Relaxed structures from a DFT study of O on Cl's site in free-standing monolayer BiOCl

They can include metastable forms and reference structures, such as a clean host or a free molecule. Learned potentials proposed many of the starting structures, and made any amorphous part.

A slab (Bi50Cl49O51, net moment 1 μB), relaxed in HSE06:
150
Lattice="19.2772 0 0 0 19.2772 0 0 0 21" pbc="T T F"
Cl 3.865 0.003 7.824
Cl 3.868 3.85 7.823
Cl 19.272 3.873 7.821
Cl -0.001 19.258 7.821
Cl 7.716 3.856 7.858
Cl 11.565 3.857 7.868
Cl 15.405 3.858 7.851
Cl 0.007 7.724 7.853
Cl 3.866 7.718 7.859
Cl 7.71 7.711 7.87
Cl 11.564 7.713 7.871
Cl 15.413 7.72 7.871
Cl 0.004 11.567 7.869
Cl 3.863 11.566 7.87
Cl 7.711 11.567 7.872
Cl 11.562 11.567 7.874
Cl 15.421 11.567 7.872
Cl 0.007 15.41 7.854
Cl 3.866 15.415 7.86
Cl 7.71 15.422 7.87
Cl 11.564 15.42 7.871
Cl 15.415 15.414 7.871
Cl 7.716 19.274 7.859
Cl 11.565 19.274 7.868
Cl 15.406 19.271 7.852
Bi 1.945 1.926 9.162
Bi 5.798 1.929 9.229
Bi 17.329 1.93 9.231
Bi 1.914 5.799 9.233
Bi 1.915 17.335 9.232
Bi 9.644 1.928 9.267
Bi 13.495 1.928 9.264
Bi 5.781 5.785 9.255
Bi 9.642 5.78 9.267
Bi 13.498 5.784 9.264
Bi 17.366 5.764 9.264
Bi 1.926 9.64 9.267
Bi 5.782 9.64 9.266
Bi 9.639 9.637 9.27
Bi 13.499 9.636 9.268
Bi 17.351 9.636 9.267
Bi 1.926 13.492 9.268
Bi 5.781 13.491 9.266
Bi 9.639 13.495 9.27
Bi 13.499 13.496 9.268
Bi 17.352 13.496 9.267
Bi 5.784 17.346 9.254
Bi 13.498 17.349 9.264
Bi 9.643 17.352 9.266
Bi 17.364 17.367 9.263
O 1.928 0.011 10.45
O 0.002 1.928 10.439
O 1.928 3.845 10.45
O 5.771 0.008 10.506
O 9.639 0.001 10.524
O 13.499 -0.001 10.523
O 17.354 0.012 10.499
O 3.846 1.927 10.451
O 7.707 1.927 10.511
O 11.569 1.927 10.524
O 15.426 1.926 10.51
O 5.772 3.846 10.505
O 17.349 3.842 10.496
O 9.638 3.854 10.524
O 13.5 3.856 10.522
O 0.013 5.786 10.496
O 3.849 5.766 10.508
O 7.705 5.777 10.518
O 11.568 5.781 10.524
O 15.426 5.78 10.52
O 1.935 7.705 10.512
O 5.777 7.704 10.519
O 9.636 7.707 10.526
O 13.495 7.71 10.525
O 17.354 7.707 10.521
O 0.003 9.634 10.523
O 3.858 9.636 10.526
O 7.709 9.635 10.528
O 11.565 9.637 10.528
O 15.425 9.639 10.524
O 1.93 11.566 10.525
O 5.784 11.566 10.526
O 9.636 11.566 10.527
O 13.494 11.567 10.528
O 17.354 11.566 10.524
O 0.003 13.498 10.524
O 3.857 13.496 10.526
O 7.709 13.498 10.528
O 11.565 13.496 10.527
O 15.426 13.494 10.524
O 1.934 15.427 10.512
O 5.777 15.429 10.518
O 9.636 15.425 10.527
O 13.496 15.423 10.525
O 17.355 15.427 10.52
O 0.013 17.35 10.498
O 3.85 17.367 10.508
O 7.705 17.356 10.517
O 11.568 17.35 10.524
O 15.427 17.354 10.52
Bi 3.844 0.015 11.723
Bi 3.839 3.836 11.725
Bi 7.707 0.001 11.773
Bi 11.575 0.001 11.782
Bi 0.066 0.071 11.755
Bi 0.075 3.776 11.763
Bi 7.706 3.855 11.773
Bi 11.576 3.855 11.782
Bi 15.445 3.862 11.765
Bi 3.857 7.704 11.771
Bi 7.711 7.707 11.78
Bi 11.571 7.709 11.781
Bi 15.43 7.706 11.783
Bi 19.272 7.686 11.768
Bi 0.001 11.565 11.781
Bi 3.854 11.565 11.786
Bi 7.711 11.566 11.782
Bi 11.569 11.566 11.782
Bi 15.425 11.566 11.781
Bi 3.856 15.427 11.772
Bi 7.711 15.425 11.779
Bi 11.57 15.423 11.781
Bi 15.43 15.426 11.783
Bi 19.273 15.445 11.769
Bi 15.443 19.272 11.765
O 1.734 1.948 12.469
Cl 5.742 1.928 13.168
Cl 9.628 1.926 13.173
Cl 13.495 1.926 13.173
Cl 17.419 1.928 13.174
Cl 1.924 5.719 13.172
Cl 5.766 5.759 13.161
Cl 9.627 5.776 13.175
Cl 13.497 5.781 13.175
Cl 17.345 5.791 13.162
Cl 1.938 9.632 13.175
Cl 5.778 9.628 13.177
Cl 9.631 9.633 13.179
Cl 13.493 9.638 13.179
Cl 17.352 9.634 13.175
Cl 1.937 13.502 13.174
Cl 5.777 13.505 13.177
Cl 9.631 13.5 13.179
Cl 13.494 13.496 13.179
Cl 17.353 13.5 13.175
Cl 17.349 17.345 13.161
Cl 1.925 17.408 13.171
Cl 5.763 17.375 13.161
Cl 9.627 17.356 13.175
Cl 13.498 17.352 13.175

A slab (Bi50Cl49O51, charge +1), relaxed in HSE06:
150
Lattice="19.2772 0 0 0 19.2772 0 0 0 21" pbc="T T F"
Cl 3.833 0.021 7.842
Cl 11.56 0.016 7.849
Cl 15.514 0.113 7.818
Cl 15.516 3.736 7.815
Cl 3.831 3.833 7.842
Cl 11.561 3.838 7.849
Cl 3.888 7.733 7.835
Cl 7.72 7.7 7.841
Cl 11.577 7.682 7.85
Cl 15.424 7.696 7.844
Cl 19.251 7.728 7.833
Cl 3.87 11.566 7.83
Cl 7.735 11.566 7.836
Cl 11.575 11.566 7.84
Cl 15.403 11.566 7.83
Cl 19.274 11.565 7.833
Cl 3.888 15.398 7.835
Cl 7.72 15.432 7.842
Cl 15.423 15.436 7.845
Cl 19.252 15.403 7.834
Cl 0.028 0.008 7.914
Cl 7.696 0.018 7.856
Cl 0.026 3.843 7.913
Cl 7.696 3.838 7.855
Cl 11.577 15.451 7.85
Bi 2.027 1.929 9.241
Bi 5.808 1.928 9.232
Bi 13.409 1.928 9.248
Bi 17.15 1.931 9.168
Bi 1.924 5.787 9.213
Bi 5.804 5.812 9.223
Bi 9.639 5.778 9.243
Bi 17.372 5.786 9.245
Bi 1.941 9.643 9.205
Bi 5.799 9.648 9.212
Bi 9.647 9.638 9.229
Bi 13.492 9.642 9.218
Bi 17.34 9.638 9.203
Bi 1.941 13.492 9.205
Bi 5.798 13.486 9.212
Bi 9.646 13.495 9.229
Bi 13.492 13.492 9.218
Bi 17.34 13.496 9.203
Bi 1.922 17.349 9.213
Bi 5.803 17.322 9.224
Bi 17.369 17.35 9.245
Bi 9.639 17.354 9.244
Bi 9.621 1.927 9.252
Bi 13.48 5.795 9.256
Bi 13.48 17.338 9.256
O 9.631 -0.001 10.509
O 13.487 0.006 10.501
O 17.381 0.022 10.511
O 3.841 1.928 10.497
O 7.695 1.928 10.504
O 11.551 1.928 10.511
O 15.401 1.927 10.47
O 13.488 3.849 10.501
O 17.38 3.831 10.508
O 5.762 3.862 10.493
O 9.632 3.856 10.509
O 1.951 3.958 10.476
O 3.882 5.807 10.489
O 7.703 5.784 10.494
O 11.572 5.78 10.496
O 15.436 5.768 10.495
O 19.275 5.842 10.491
O 1.94 7.733 10.491
O 5.796 7.727 10.482
O 9.642 7.704 10.495
O 13.496 7.696 10.487
O 17.343 7.727 10.485
O 0 9.647 10.465
O 3.869 9.647 10.472
O 7.728 9.64 10.486
O 11.572 9.63 10.491
O 15.41 9.638 10.479
O 1.935 11.566 10.47
O 5.8 11.566 10.482
O 9.653 11.566 10.482
O 13.488 11.566 10.475
O 17.342 11.566 10.473
O 0 13.485 10.465
O 3.869 13.486 10.472
O 7.728 13.492 10.486
O 11.572 13.503 10.491
O 15.41 13.495 10.479
O 1.939 15.399 10.491
O 5.795 15.406 10.482
O 9.641 15.429 10.495
O 13.496 15.436 10.487
O 17.343 15.406 10.486
O -0.002 17.291 10.492
O 3.882 17.325 10.49
O 7.702 17.349 10.495
O 11.571 17.353 10.497
O 15.435 17.365 10.496
O 1.952 19.175 10.476
O 5.761 19.271 10.493
O 0.399 1.927 10.894
Bi 3.871 3.918 11.701
Bi 3.869 7.747 11.736
Bi 15.425 7.724 11.74
Bi 0.009 7.776 11.734
Bi -0.001 11.566 11.725
Bi 3.862 11.567 11.735
Bi 7.719 11.567 11.743
Bi 11.575 11.566 11.746
Bi 15.426 11.566 11.734
Bi 0.009 15.356 11.734
Bi 3.867 15.388 11.737
Bi 15.424 15.409 11.74
Bi 3.868 19.216 11.701
Bi 7.709 3.861 11.772
Bi 11.57 3.865 11.775
Bi 15.437 3.864 11.762
Bi 7.718 7.722 11.75
Bi 11.565 7.722 11.759
Bi 7.717 15.411 11.751
Bi 11.565 15.411 11.759
Bi 7.707 19.272 11.773
Bi 11.569 19.268 11.775
Bi 15.435 19.271 11.762
Bi 0.009 4.012 11.852
Bi 0 19.119 11.853
O 1.233 1.928 12.123
Cl 5.773 1.928 13.139
Cl 9.616 1.928 13.145
Cl 13.492 1.927 13.134
Cl 17.345 1.924 13.133
Cl 5.766 5.774 13.135
Cl 9.632 5.778 13.142
Cl 13.5 5.769 13.138
Cl 5.789 9.642 13.131
Cl 9.65 9.631 13.136
Cl 13.493 9.631 13.129
Cl 17.346 9.649 13.128
Cl 1.932 9.656 13.13
Cl 1.931 13.474 13.13
Cl 5.79 13.489 13.131
Cl 9.65 13.501 13.136
Cl 13.493 13.501 13.129
Cl 17.346 13.482 13.128
Cl 5.767 17.358 13.135
Cl 9.631 17.355 13.142
Cl 13.5 17.362 13.138
Cl 1.911 5.79 13.185
Cl 17.346 5.792 13.165
Cl 1.915 17.338 13.184
Cl 17.348 17.341 13.168

A slab (Bi50Cl49O51, charge -1), relaxed in HSE06:
150
Lattice="19.2772 0 0 0 19.2772 0 0 0 21" pbc="T T F"
Cl 3.905 0.013 7.813
Cl 19.226 0.013 7.812
Cl 7.758 0.054 7.811
Cl 15.373 0.054 7.811
Cl 0.035 3.875 7.828
Cl 3.817 3.873 7.827
Cl 7.715 3.884 7.847
Cl 15.416 3.882 7.848
Cl 0 7.711 7.83
Cl 3.852 7.711 7.83
Cl 7.706 7.695 7.836
Cl 11.565 7.698 7.837
Cl 15.427 7.697 7.838
Cl 7.722 11.545 7.828
Cl 11.566 11.537 7.829
Cl 15.408 11.545 7.827
Cl 3.864 11.551 7.828
Cl 19.269 11.55 7.828
Cl 3.878 15.344 7.791
Cl 19.254 15.343 7.79
Cl 7.754 15.394 7.835
Cl 11.565 15.423 7.835
Cl 15.378 15.392 7.835
Cl 11.566 0.029 7.853
Cl 11.567 3.872 7.853
Bi 1.931 1.968 9.219
Bi 1.929 5.804 9.215
Bi 5.801 5.784 9.245
Bi 17.335 5.784 9.246
Bi 9.641 9.639 9.248
Bi 13.491 9.639 9.248
Bi 1.928 9.657 9.242
Bi 5.783 9.651 9.244
Bi 17.35 9.65 9.244
Bi 1.928 13.51 9.232
Bi 5.792 13.511 9.234
Bi 9.638 13.5 9.241
Bi 13.495 13.501 9.242
Bi 17.34 13.512 9.234
Bi 1.929 17.327 9.244
Bi 5.798 1.877 9.259
Bi 9.633 1.92 9.266
Bi 13.501 1.92 9.266
Bi 17.339 1.878 9.259
Bi 9.645 5.78 9.256
Bi 13.487 5.778 9.257
Bi 9.63 17.349 9.256
Bi 5.724 17.391 9.272
Bi 13.504 17.35 9.256
Bi 17.411 17.392 9.271
O 5.866 0.007 10.448
O 17.266 0.007 10.447
O 0.007 17.266 10.444
O 3.849 17.267 10.445
O 1.928 19.224 10.429
O 9.626 0.008 10.513
O 13.506 0.007 10.512
O 0.012 1.946 10.497
O 3.845 1.946 10.495
O 11.566 1.935 10.524
O 7.707 1.962 10.521
O 15.424 1.961 10.521
O 1.928 3.873 10.469
O 5.76 3.874 10.524
O 9.636 3.869 10.528
O 13.495 3.87 10.528
O 17.373 3.873 10.525
O 0.007 5.79 10.5
O 3.848 5.791 10.499
O 7.705 5.779 10.509
O 11.566 5.789 10.514
O 15.428 5.78 10.509
O 1.927 7.726 10.495
O 5.78 7.711 10.5
O 9.632 7.709 10.513
O 13.5 7.708 10.514
O 17.353 7.712 10.5
O -0.002 9.649 10.495
O 3.857 9.648 10.495
O 7.709 9.632 10.502
O 11.566 9.624 10.501
O 15.423 9.632 10.502
O 1.928 11.575 10.498
O 5.791 11.566 10.496
O 9.644 11.551 10.5
O 13.488 11.551 10.5
O 17.341 11.567 10.497
O 3.869 13.498 10.487
O 7.729 13.48 10.497
O 11.565 13.481 10.508
O 15.403 13.48 10.496
O 19.264 13.498 10.486
O 1.927 15.399 10.501
O 5.811 15.406 10.507
O 9.654 15.419 10.494
O 13.477 15.419 10.494
O 17.323 15.405 10.506
O 7.727 17.336 10.521
O 15.406 17.335 10.52
O 11.566 17.362 10.508
Bi 3.866 3.916 11.726
Bi 19.271 3.915 11.728
Bi 3.875 15.467 11.729
Bi 19.261 15.467 11.728
Bi 15.475 19.249 11.749
Bi 11.566 -0.001 11.767
Bi 11.566 3.85 11.787
Bi 7.72 3.862 11.766
Bi 15.415 3.861 11.767
Bi 0.004 7.744 11.754
Bi 3.854 7.743 11.755
Bi 7.71 7.725 11.76
Bi 11.566 7.712 11.766
Bi 15.424 7.723 11.76
Bi -0.002 11.604 11.752
Bi 3.856 11.604 11.752
Bi 7.713 11.577 11.754
Bi 11.566 11.571 11.757
Bi 15.42 11.578 11.754
Bi 7.708 15.428 11.769
Bi 11.567 15.423 11.758
Bi 15.426 15.431 11.77
Bi 7.659 19.247 11.75
Bi 0.272 0.256 11.949
Bi 3.588 0.255 11.948
O 1.929 1.425 12.616
Cl 5.686 1.942 13.21
Cl 17.445 1.942 13.209
Cl 9.649 1.963 13.185
Cl 13.485 1.964 13.184
Cl 1.926 5.797 13.182
Cl 5.739 5.783 13.178
Cl 9.629 5.791 13.185
Cl 13.503 5.791 13.186
Cl 17.39 5.783 13.177
Cl 1.927 9.633 13.164
Cl 5.777 9.625 13.168
Cl 9.631 9.619 13.177
Cl 13.5 9.62 13.176
Cl 17.355 9.628 13.169
Cl 1.928 13.447 13.165
Cl 5.808 13.457 13.17
Cl 9.655 13.466 13.174
Cl 13.476 13.466 13.175
Cl 17.322 13.456 13.169
Cl 5.859 17.281 13.167
Cl 9.66 17.338 13.174
Cl 13.473 17.335 13.174
Cl 17.272 17.283 13.167
Cl 1.928 17.351 13.192

A slab (Bi50Cl49O51, charge +2, net moment 1 μB), relaxed in r2SCAN+rVV10:
150
Lattice="19.2536 0 0 0 19.2536 0 0 0 21" pbc="T T F"
Cl 3.715 0.122 7.842
Cl 3.715 3.727 7.841
Cl 3.863 7.691 7.833
Cl 7.701 7.664 7.839
Cl 15.418 7.653 7.841
Cl 19.219 7.693 7.839
Cl 3.866 11.552 7.806
Cl 7.725 11.552 7.824
Cl 11.552 11.552 7.829
Cl 15.375 11.552 7.812
Cl 19.247 11.552 7.813
Cl 3.863 15.413 7.833
Cl 7.701 15.44 7.839
Cl 19.219 15.41 7.84
Cl 15.418 15.45 7.841
Cl 0.01 0.032 7.937
Cl 7.671 0.034 7.868
Cl 11.555 0.024 7.865
Cl 15.515 0.107 7.854
Cl 15.515 3.743 7.853
Cl 0.01 3.818 7.936
Cl 7.672 3.817 7.868
Cl 11.555 3.826 7.865
Cl 11.561 7.651 7.851
Cl 11.561 15.453 7.851
Bi 2.08 1.927 9.181
Bi 9.619 1.925 9.25
Bi 17.169 1.926 9.174
Bi 1.912 5.786 9.221
Bi 5.807 5.808 9.221
Bi 9.631 5.764 9.229
Bi 13.466 5.772 9.246
Bi 17.329 5.804 9.223
Bi 1.948 9.636 9.157
Bi 5.798 9.634 9.175
Bi 9.634 9.621 9.199
Bi 13.461 9.627 9.187
Bi 17.302 9.635 9.161
Bi 1.948 13.47 9.158
Bi 5.798 13.471 9.175
Bi 9.634 13.483 9.199
Bi 13.461 13.477 9.187
Bi 17.302 13.47 9.161
Bi 1.912 17.319 9.221
Bi 5.806 17.296 9.221
Bi 9.63 17.34 9.229
Bi 13.466 17.332 9.246
Bi 17.329 17.302 9.223
Bi 5.827 1.925 9.252
Bi 13.404 1.925 9.252
O 3.868 9.638 10.437
O 19.25 9.652 10.427
O 1.936 11.552 10.436
O 5.798 11.552 10.447
O 13.458 11.552 10.446
O 17.31 11.552 10.445
O 3.868 13.466 10.437
O 19.25 13.452 10.427
O 9.618 0.002 10.518
O 13.482 0.013 10.517
O 3.811 1.925 10.518
O 7.686 1.925 10.515
O 11.541 1.925 10.518
O 15.403 1.925 10.488
O 9.618 3.849 10.518
O 13.482 3.838 10.517
O 1.895 3.944 10.513
O 5.741 3.853 10.504
O 15.434 5.747 10.498
O 3.857 5.791 10.484
O 7.686 5.769 10.488
O 11.558 5.762 10.494
O 19.237 5.874 10.516
O 1.93 7.739 10.475
O 5.788 7.707 10.46
O 9.629 7.687 10.482
O 13.481 7.681 10.472
O 17.314 7.736 10.469
O 7.715 9.622 10.464
O 11.555 9.612 10.472
O 15.38 9.63 10.452
O 9.639 11.552 10.456
O 7.715 13.482 10.464
O 11.555 13.492 10.472
O 15.38 13.474 10.452
O 1.93 15.365 10.476
O 5.788 15.397 10.46
O 9.628 15.417 10.482
O 13.481 15.423 10.472
O 17.314 15.368 10.469
O 19.237 17.23 10.516
O 3.857 17.313 10.484
O 7.686 17.335 10.488
O 11.558 17.342 10.495
O 15.434 17.357 10.498
O 1.894 19.16 10.514
O 5.741 19.251 10.504
O 17.434 0.037 10.556
O 17.434 3.814 10.555
O 0.593 1.925 11.489
Bi 3.848 3.923 11.731
Bi 3.859 7.748 11.732
Bi 7.709 7.717 11.75
Bi 15.394 7.727 11.733
Bi 0.006 7.842 11.74
Bi 3.862 11.552 11.708
Bi 7.709 11.552 11.728
Bi 11.554 11.552 11.735
Bi 15.393 11.552 11.718
Bi 19.25 11.552 11.7
Bi 0.006 15.263 11.74
Bi 3.859 15.357 11.733
Bi 7.709 15.387 11.75
Bi 15.394 15.378 11.733
Bi 3.848 19.181 11.731
Bi 15.41 0.008 11.79
Bi 15.41 3.843 11.79
Bi 7.694 3.86 11.794
Bi 11.547 3.861 11.791
Bi 11.549 7.709 11.757
Bi 11.548 15.395 11.757
Bi 7.693 19.244 11.794
Bi 11.547 19.243 11.791
Bi 19.21 4.193 11.915
Bi 19.21 18.911 11.916
O 1.557 1.925 12.411
Cl 5.752 1.925 13.124
Cl 9.602 1.925 13.139
Cl 13.508 1.925 13.133
Cl 5.747 5.775 13.116
Cl 9.616 5.774 13.126
Cl 13.497 5.761 13.122
Cl 5.782 9.634 13.095
Cl 9.633 9.619 13.103
Cl 13.473 9.623 13.099
Cl 1.93 9.659 13.101
Cl 17.32 9.655 13.103
Cl 1.93 13.444 13.101
Cl 17.32 13.449 13.103
Cl 5.783 13.469 13.095
Cl 9.633 13.484 13.103
Cl 13.473 13.481 13.099
Cl 5.748 17.328 13.116
Cl 9.616 17.33 13.126
Cl 13.497 17.343 13.122
Cl 17.319 1.926 13.154
Cl 17.323 5.837 13.193
Cl 1.94 5.889 13.189
Cl 1.94 17.214 13.19
Cl 17.322 17.266 13.194

A slab (Bi50Cl49O51, charge +2, net moment 1 μB), relaxed in rev-vdW-DF2:
150
Lattice="19.3842 0 0 0 19.3842 0 0 0 21" pbc="T T F"
Cl 7.739 0.001 7.824
Cl 11.618 0.003 7.818
Cl 3.805 0.061 7.818
Cl 15.554 0.062 7.778
Cl 3.805 3.815 7.817
Cl 15.555 3.814 7.778
Cl 7.739 3.876 7.824
Cl 11.618 3.874 7.818
Cl 0.004 7.698 7.84
Cl 3.818 7.701 7.84
Cl 7.724 7.735 7.829
Cl 11.632 7.734 7.823
Cl 15.534 7.71 7.827
Cl 3.864 11.63 7.817
Cl 7.73 11.63 7.821
Cl 11.624 11.63 7.816
Cl 15.497 11.63 7.805
Cl 19.38 11.63 7.815
Cl 7.724 15.526 7.829
Cl 11.632 15.527 7.823
Cl 0.004 15.562 7.84
Cl 3.819 15.56 7.84
Cl 15.534 15.551 7.827
Cl 19.382 0.059 7.887
Cl -0.002 3.816 7.886
Bi 2.118 1.94 9.121
Bi 17.237 1.939 9.062
Bi 5.887 1.938 9.211
Bi 9.68 1.938 9.212
Bi 13.47 1.938 9.191
Bi 1.9 5.806 9.238
Bi 5.813 5.816 9.216
Bi 9.681 5.818 9.199
Bi 13.549 5.82 9.205
Bi 17.462 5.803 9.214
Bi 1.94 9.692 9.178
Bi 5.809 9.694 9.186
Bi 9.681 9.69 9.191
Bi 13.553 9.695 9.176
Bi 17.421 9.694 9.172
Bi 1.94 13.57 9.178
Bi 5.809 13.567 9.187
Bi 9.681 13.572 9.191
Bi 13.553 13.566 9.176
Bi 17.42 13.568 9.172
Bi 5.812 17.445 9.216
Bi 9.681 17.443 9.199
Bi 13.549 17.441 9.205
Bi 1.9 17.457 9.238
Bi 17.462 17.459 9.214
O 15.463 1.938 10.426
O 5.821 0.003 10.492
O 13.553 0.006 10.48
O 17.533 0.104 10.492
O 3.905 1.938 10.463
O 7.759 1.938 10.506
O 11.608 1.938 10.495
O 17.532 3.773 10.491
O 5.821 3.874 10.492
O 9.682 3.885 10.491
O 13.554 3.87 10.48
O 3.824 5.78 10.495
O 7.741 5.821 10.486
O 11.626 5.817 10.479
O 15.537 5.774 10.479
O 5.786 7.738 10.484
O 13.574 7.737 10.47
O 1.919 7.759 10.491
O 9.683 7.756 10.484
O 17.441 7.761 10.478
O 3.868 9.685 10.477
O 7.734 9.685 10.473
O 11.628 9.685 10.468
O 15.494 9.688 10.464
O 19.371 9.702 10.464
O 1.933 11.631 10.467
O 5.802 11.631 10.465
O 9.681 11.631 10.47
O 13.558 11.631 10.456
O 17.43 11.631 10.459
O 3.868 13.576 10.477
O 7.734 13.576 10.473
O 11.628 13.576 10.468
O 15.494 13.573 10.464
O 19.371 13.559 10.464
O 1.92 15.502 10.491
O 5.786 15.523 10.484
O 9.683 15.505 10.484
O 13.574 15.524 10.47
O 17.441 15.5 10.478
O 7.741 17.44 10.487
O 11.626 17.444 10.479
O 3.824 17.481 10.495
O 15.537 17.488 10.48
O 9.682 19.376 10.491
O 1.81 0.132 10.568
O 1.811 3.745 10.567
O 19.369 5.855 10.551
O 19.369 17.406 10.552
Bi 15.492 7.764 11.746
Bi 15.494 11.631 11.747
Bi 19.372 11.631 11.746
Bi 15.492 15.498 11.746
Bi 3.885 0.005 11.789
Bi 15.495 0.022 11.753
Bi 3.886 3.872 11.789
Bi 7.757 3.893 11.786
Bi 11.618 3.892 11.781
Bi 15.495 3.856 11.753
Bi 3.872 7.77 11.755
Bi 7.748 7.761 11.771
Bi 11.618 7.761 11.764
Bi 19.365 7.847 11.771
Bi 3.865 11.631 11.758
Bi 7.74 11.631 11.755
Bi 11.624 11.631 11.751
Bi 19.364 15.415 11.771
Bi 3.871 15.492 11.755
Bi 7.748 15.5 11.771
Bi 11.618 15.5 11.764
Bi 7.757 19.368 11.786
Bi 11.618 19.369 11.781
Bi 19.34 4.093 11.951
Bi 19.34 19.168 11.951
O 1.191 1.938 12.853
O 2.508 1.938 12.949
Cl 5.777 1.939 13.148
Cl 9.69 1.939 13.147
Cl 13.593 1.938 13.128
Cl 17.467 1.939 13.125
Cl 5.791 5.805 13.147
Cl 9.689 5.825 13.143
Cl 13.59 5.789 13.126
Cl 1.928 9.701 13.144
Cl 5.793 9.685 13.129
Cl 9.685 9.69 13.126
Cl 13.57 9.683 13.121
Cl 17.427 9.7 13.137
Cl 1.928 13.56 13.144
Cl 5.794 13.575 13.129
Cl 9.685 13.57 13.126
Cl 13.57 13.577 13.121
Cl 17.427 13.56 13.137
Cl 9.689 17.436 13.143
Cl 5.791 17.456 13.147
Cl 13.59 17.472 13.126
Cl 1.873 5.741 13.222
Cl 17.448 5.808 13.205
Cl 1.874 17.519 13.222
Cl 17.448 17.452 13.206

A slab (Bi50Cl49O51, charge +1), relaxed in rev-vdW-DF2:
150
Lattice="19.3842 0 0 0 19.3842 0 0 0 21" pbc="T T F"
Cl 3.859 0.019 7.816
Cl 7.739 0.015 7.831
Cl 11.624 0.011 7.827
Cl 15.574 0.092 7.8
Cl 15.574 3.783 7.799
Cl 3.859 3.857 7.816
Cl 7.739 3.861 7.831
Cl 11.624 3.865 7.827
Cl 7.762 7.745 7.817
Cl 11.637 7.728 7.826
Cl 15.51 7.731 7.82
Cl 3.902 7.768 7.809
Cl 19.357 7.763 7.808
Cl 3.885 11.63 7.805
Cl 7.774 11.63 7.811
Cl 11.635 11.63 7.815
Cl 15.49 11.63 7.805
Cl 19.382 11.63 7.806
Cl 3.902 15.493 7.809
Cl 7.762 15.516 7.817
Cl 11.637 15.532 7.826
Cl 15.51 15.529 7.82
Cl 19.357 15.497 7.808
Cl 0.015 0.041 7.898
Cl 0.015 3.835 7.898
Bi 17.262 1.939 9.149
Bi 2.028 1.939 9.207
Bi 5.834 1.938 9.204
Bi 9.673 1.938 9.228
Bi 13.489 1.938 9.224
Bi 1.935 5.831 9.188
Bi 5.831 5.839 9.197
Bi 9.69 5.81 9.218
Bi 13.557 5.818 9.229
Bi 17.461 5.817 9.218
Bi 1.949 9.699 9.178
Bi 5.831 9.701 9.188
Bi 9.699 9.69 9.203
Bi 13.563 9.692 9.193
Bi 17.432 9.693 9.177
Bi 1.949 13.563 9.178
Bi 5.831 13.561 9.188
Bi 9.699 13.571 9.203
Bi 13.563 13.57 9.193
Bi 17.431 13.569 9.177
Bi 1.935 17.43 9.188
Bi 5.831 17.422 9.197
Bi 13.557 17.443 9.229
Bi 17.46 17.445 9.218
Bi 9.69 17.451 9.218
O 9.683 0 10.508
O 13.561 0.004 10.502
O 17.486 0.043 10.507
O 3.863 1.938 10.494
O 7.736 1.938 10.502
O 11.612 1.938 10.513
O 15.476 1.938 10.473
O 17.486 3.834 10.507
O 5.791 3.883 10.489
O 9.683 3.877 10.508
O 13.561 3.872 10.502
O 1.952 3.973 10.47
O 3.896 5.839 10.483
O 7.744 5.814 10.493
O 11.631 5.811 10.496
O 15.525 5.796 10.493
O 19.379 5.873 10.49
O 9.693 7.747 10.492
O 13.571 7.739 10.485
O 1.947 7.773 10.485
O 5.825 7.768 10.479
O 17.437 7.768 10.48
O 3.887 9.7 10.467
O 7.767 9.693 10.483
O 11.636 9.683 10.488
O 15.495 9.692 10.475
O 19.382 9.702 10.458
O 1.942 11.63 10.466
O 5.829 11.63 10.478
O 9.704 11.63 10.48
O 13.562 11.63 10.471
O 17.436 11.63 10.468
O 3.887 13.56 10.468
O 7.767 13.567 10.483
O 11.636 13.578 10.488
O 15.495 13.569 10.475
O 19.382 13.559 10.458
O 1.947 15.488 10.485
O 5.825 15.492 10.479
O 9.693 15.513 10.492
O 13.571 15.522 10.485
O 17.437 15.493 10.48
O 3.896 17.421 10.483
O 7.744 17.447 10.493
O 11.631 17.449 10.496
O 19.379 17.388 10.49
O 15.525 17.465 10.493
O 1.952 19.288 10.47
O 5.791 19.378 10.49
O 0.402 1.938 10.904
Bi 3.876 3.929 11.721
Bi 19.38 11.631 11.744
Bi 3.876 19.332 11.72
Bi 15.518 0.002 11.786
Bi 7.743 3.882 11.792
Bi 11.626 3.885 11.796
Bi 15.518 3.876 11.786
Bi 0.003 7.818 11.754
Bi 3.889 7.787 11.758
Bi 7.758 7.763 11.771
Bi 11.628 7.76 11.779
Bi 15.506 7.764 11.761
Bi 3.882 11.631 11.754
Bi 7.762 11.631 11.763
Bi 11.637 11.631 11.766
Bi 15.505 11.631 11.753
Bi 0.003 15.444 11.754
Bi 3.889 15.474 11.758
Bi 7.758 15.499 11.771
Bi 11.628 15.501 11.779
Bi 15.506 15.497 11.761
Bi 7.742 19.379 11.792
Bi 11.626 19.376 11.796
Bi 0.005 4.037 11.872
Bi 0.005 19.224 11.873
O 1.271 1.939 12.161
Cl 1.94 9.708 13.146
Cl 5.816 9.696 13.149
Cl 13.57 9.686 13.147
Cl 17.442 9.702 13.145
Cl 1.94 13.552 13.146
Cl 5.817 13.564 13.149
Cl 13.57 13.574 13.147
Cl 17.442 13.558 13.145
Cl 5.794 1.938 13.156
Cl 9.67 1.938 13.165
Cl 13.573 1.938 13.156
Cl 17.434 1.937 13.158
Cl 1.928 5.832 13.201
Cl 5.795 5.81 13.151
Cl 9.683 5.812 13.162
Cl 13.577 5.805 13.157
Cl 17.44 5.83 13.184
Cl 9.699 9.687 13.153
Cl 9.699 13.573 13.153
Cl 1.928 17.428 13.201
Cl 9.683 17.449 13.162
Cl 17.441 17.43 13.184
Cl 5.795 17.45 13.151
Cl 13.577 17.455 13.157
